Relaxed crystal structures

K2PbP4O12 (I-4), relaxed in r2SCAN:
{"group": "I-4", "cell": {"a": 7.423, "c": 10.277}, "sites": [["K", "4e", 0, 0, 0.173], ["Pb", "2c", 0, 0.5, 0.25], ["P", "8g", 0.1579, 0.2213, 0.535], ["O", "8g", 0.0555, 0.802, 0.562], ["O", "8g", 0.1107, 0.696, 0.0382], ["O", "8g", 0.1919, 0.7576, 0.3349]]}

YBi(PO4)2 (I-4m2), relaxed in r2SCAN:
{"group": "I-4m2", "cell": {"a": 7.015, "c": 6.11}, "sites": [["Y", "2a", 0, 0, 0], ["Bi", "2c", 0, 0.5, 0.25], ["P", "2b", 0, 0, 0.5], ["P", "2d", 0, 0.5, 0.75], ["O", "8i", 0.1696, 0, 0.6606], ["O", "8i", 0.3247, 0, 0.0965]]}

LuBi(PO4)2 (I-4m2), relaxed in r2SCAN:
{"group": "I-4m2", "cell": {"a": 6.966, "c": 6.071}, "sites": [["Lu", "2a", 0, 0, 0], ["Bi", "2c", 0, 0.5, 0.25], ["P", "2b", 0, 0, 0.5], ["P", "2d", 0, 0.5, 0.75], ["O", "8i", 0.1693, 0, 0.6633], ["O", "8i", 0.3226, 0, 0.0965]]}

PbTh(PO4)2 (I-4m2), relaxed in r2SCAN:
{"group": "I-4m2", "cell": {"a": 7.213, "c": 6.303}, "sites": [["Th", "2a", 0, 0, 0], ["Pb", "2c", 0, 0.5, 0.25], ["P", "2b", 0, 0, 0.5], ["P", "2d", 0, 0.5, 0.75], ["O", "8i", 0.1643, 0, 0.6565], ["O", "8i", 0.3247, 0, 0.1075]]}

LaBi(PO4)2 (I-4m2), relaxed in r2SCAN:
{"group": "I-4m2", "cell": {"a": 7.178, "c": 6.264}, "sites": [["La", "2a", 0, 0, 0], ["Bi", "2c", 0, 0.5, 0.25], ["P", "2b", 0, 0, 0.5], ["P", "2d", 0, 0.5, 0.75], ["O", "8i", 0.1704, 0, 0.6511], ["O", "8i", 0.3312, 0, 0.0972]]}
